Relaxed structures from a DFT study of the aqueous equilibrium [Ce(OH)2(H2O)5]⁺ ⇌ [Ce(OH)3(H2O)3] + H2O + H⁺

They can include metastable forms and fragments. Learned potentials proposed many of the starting structures.

A dissolved species (1 Ce, 12 H and 7 O atoms, charge +1, doublet), relaxed in B3LYP-D4 in a continuum of water:
20
pbc="F F F"
Ce 0.217 -0.191 -0.062
O 1.82 -0.481 -1.592
O -1.237 0.329 -2.156
O 0.694 2.361 -0.33
O -1.712 0.521 0.991
O 2.037 0.2 1.754
O -0.542 -2.593 -0.677
O -0.561 -1.474 2.297
H -0.039 -1.203 3.067
H 2.38 -0.516 -2.376
H -0.656 -2.786 -1.621
H -0.082 2.935 -0.229
H -1.986 0.93 -2.019
H 1.72 0.468 2.632
H -2.524 1.042 0.997
H 2.737 0.834 1.531
H -0.778 0.666 -2.942
H 1.093 2.621 -1.176
H -1.226 -0.753 2.16
H -1.354 -2.911 -0.25

A dissolved species (1 Ce, 8 H and 5 O atoms, charge +1, doublet), relaxed in B3LYP-D4 in a continuum of water:
14
pbc="F F F"
Ce 0.055 -0.541 0.148
O 2.176 0.489 1.23
O 0.549 -2.657 -0.363
O -0.824 -0.79 2.179
O 0.611 1.513 -1.382
O -2.205 -0.359 -1.112
H 2.083 0.879 2.114
H 2.653 1.152 0.705
H 0.961 -2.929 -1.196
H -1.179 -0.11 2.769
H 0.074 1.606 -2.186
H 0.598 2.39 -0.966
H -2.827 -1.091 -0.973
H -2.725 0.448 -0.967

A dissolved species (1 Ce, 6 H and 4 O atoms, charge +1, doublet), relaxed in B3LYP-D4 in a continuum of water:
11
pbc="F F F"
Ce 0.101 0.037 0.211
O 1.683 -1.846 1.002
O 0.185 -0.443 -1.941
O -1.945 -0.604 0.755
O -0.168 2.585 -0.019
H -2.633 -0.919 0.15
H -0.488 -0.873 -2.489
H -0.494 3.064 0.76
H 2.434 -2.067 0.427
H 2.045 -1.826 1.902
H -0.719 2.894 -0.757

A dissolved species (1 Ce, 8 H and 5 O atoms, charge +1, doublet), relaxed in B3LYP-D4 in a continuum of water:
14
pbc="F F F"
Ce 0.243 -0.502 -0.258
O -0.596 -1.402 2.029
O -0.056 -2.205 -1.666
O 2.352 -0.804 0.399
O -1.758 1.101 0.306
O 0.908 1.463 -1.816
H -1.467 -1.092 2.325
H -0.008 -1.279 2.791
H -0.874 -2.391 -2.148
H 2.857 -0.283 1.039
H -1.608 1.795 0.968
H -2.161 1.556 -0.451
H 1.819 1.789 -1.731
H 0.349 2.256 -1.788

A dissolved species (1 Ce, 12 H and 7 O atoms, charge +1, doublet), relaxed in B3LYP-D4 in a continuum of water:
20
pbc="F F F"
Ce -0.565 0.493 -0.083
O 0.444 -1.962 -0.009
O -1.353 -0.348 2.266
O -0.671 -0.34 -2.599
O 1.512 0.613 1.651
O -2.799 0.453 -0.477
O -0.56 2.713 0.332
O 1.69 1.016 -1.396
H 0.196 3.277 0.546
H -3.333 -0.255 -0.864
H 1.966 -0.23 1.808
H -2.139 -0.917 2.276
H 1.985 0.381 -2.068
H 0.088 -0.817 -2.97
H 0.839 -2.275 -0.838
H -0.696 -0.809 2.812
H 2.433 1.09 -0.776
H 1.299 0.949 2.536
H -1.445 -0.881 -2.821
H 1.108 -2.152 0.673

A dissolved species (1 Ce, 10 H and 6 O atoms, charge +1, doublet), relaxed in B3LYP-D4 in a continuum of water:
17
pbc="F F F"
Ce -0.019 -0.326 -0.703
O 0.375 2.086 0.37
O -0.103 -0.716 1.925
O 2.477 -0.643 -0.073
O -0.243 -2.422 -1.468
O 0.226 0.765 -2.65
O -2.567 0.011 -0.389
H 0.154 2.887 -0.13
H -0.388 -3.285 -1.058
H 2.752 -1.539 0.178
H -0.824 -0.311 2.432
H -3.057 -0.7 0.053
H 0.427 1.689 -2.855
H 2.855 -0.06 0.604
H 0.702 -0.522 2.431
H 0.075 2.26 1.276
H -2.842 0.827 0.058

A dissolved species (1 Ce, 10 H and 6 O atoms, charge +1, doublet), relaxed in B3LYP-D4 in a continuum of water:
17
pbc="F F F"
Ce 0.053 -0.162 -0.834
O 1.542 -0.193 1.363
O 1.736 -0.657 -2.242
O -0.447 -2.422 0.348
O -1.674 -0.19 -2.261
O 0.709 2.331 -0.633
O -1.587 0.841 1.016
H 0.4 2.803 0.156
H -1.175 -2.945 -0.024
H -2.63 -0.048 -2.248
H -1.221 0.87 1.915
H 2.689 -0.748 -2.108
H 1.774 0.667 1.75
H 1.649 2.561 -0.719
H -2.445 0.398 1.11
H -0.634 -2.367 1.299
H 1.262 -0.74 2.113

A dissolved species (1 Ce, 12 H and 7 O atoms, charge +1, doublet), relaxed in B3LYP-D4 in a continuum of water:
20
pbc="F F F"
Ce 0.227 0.34 -0.287
O 1.999 -1.308 0.757
O 0.343 0.88 2.313
O -1.794 1.889 0.297
O 1.701 1.943 -0.625
O -0.91 0.313 -2.311
O 1.113 -1.364 -2.207
O -1.375 -1.517 0.726
H 0.86 -2.293 -2.092
H -1.103 1.085 -2.862
H 2.357 2.639 -0.742
H 0.443 1.819 2.534
H -2.127 -1.785 0.175
H 2.035 -2.217 0.42
H -2.088 1.91 1.221
H 1.946 -1.396 1.722
H -0.951 -2.348 0.994
H -2.599 1.754 -0.227
H 0.34 -0.926 -2.646
H -0.417 0.58 2.838

A dissolved species (1 Ce, 10 H and 6 O atoms, charge +1, doublet), relaxed in B3LYP-D4 in a continuum of water:
17
pbc="F F F"
Ce 0.035 0.697 0.086
O 1.671 1.93 0.93
O -1.548 2.14 -0.48
O -1.614 -1.311 -0.488
O 1.521 -1.497 0.161
O -0.75 0.015 2.462
O 0.807 0.439 -2.379
H -2.143 2.86 -0.72
H -1.212 -2.155 -0.749
H 1.045 -2.342 0.19
H 2.306 2.555 1.296
H 0.156 0.645 -3.068
H -0.064 -0.067 3.145
H -1.274 -0.8 2.528
H -2.281 -1.13 -1.17
H 1.173 -0.426 -2.623
H 2.171 -1.552 0.88

A dissolved species (1 Ce, 8 H and 5 O atoms, charge +1, doublet), relaxed in B3LYP-D4 in a continuum of water:
14
pbc="F F F"
Ce -0.202 0.328 -0.193
O 2.277 0.988 -0.534
O -0.634 2.055 1.156
O -0.966 0.604 -2.274
O -2.073 -1.129 0.848
O 0.995 -1.919 0.418
H 2.831 1.065 0.26
H 2.796 0.454 -1.157
H -0.988 2.898 0.836
H -1.37 1.421 -2.601
H -2.463 -1.826 0.296
H -2.828 -0.65 1.226
H 0.666 -2.394 1.198
H 1.96 -1.895 0.521

A dissolved species (1 Ce, 12 H and 7 O atoms, charge +1, doublet), relaxed in B3LYP-D4 in a continuum of water:
20
pbc="F F F"
Ce 0.001 -0.104 0.078
O -0.697 -0.353 -2.059
O -2.485 -0.22 0.964
O 2.007 1.189 -1.029
O 2.167 -1.509 0.61
O 0.484 1.055 1.97
O -0.583 -2.653 0.448
O -1.042 2.278 -0.416
H -1.021 0.083 -2.857
H -2.89 0.658 1.053
H -3.081 -0.709 0.374
H 2.762 1.355 -0.442
H 2.388 0.773 -1.818
H 2.249 -2.36 0.151
H 3.007 -1.052 0.449
H 0.383 1.933 2.359
H -1.471 -2.917 0.159
H -0.512 -2.972 1.362
H -1.089 2.507 -1.358
H -0.575 3.019 0.001

A dissolved species (1 Ce, 12 H and 7 O atoms, charge +1, doublet), relaxed in B3LYP-D4 in a continuum of water:
20
pbc="F F F"
Ce -0.562 0.489 -0.08
O 0.444 -1.969 -0.016
O -1.339 -0.352 2.271
O -0.689 -0.349 -2.598
O 1.525 0.602 1.638
O -2.799 0.457 -0.464
O -0.545 2.706 0.344
O 1.678 1.019 -1.419
H 0.215 3.264 0.561
H -3.318 -0.232 -0.901
H 1.92 -0.252 1.875
H -2.112 -0.938 2.287
H 1.968 0.379 -2.087
H 0.052 -0.867 -2.951
H 0.869 -2.257 -0.84
H -0.672 -0.789 2.824
H 2.424 1.093 -0.802
H 1.335 1.033 2.486
H -1.482 -0.866 -2.808
H 1.087 -2.173 0.682
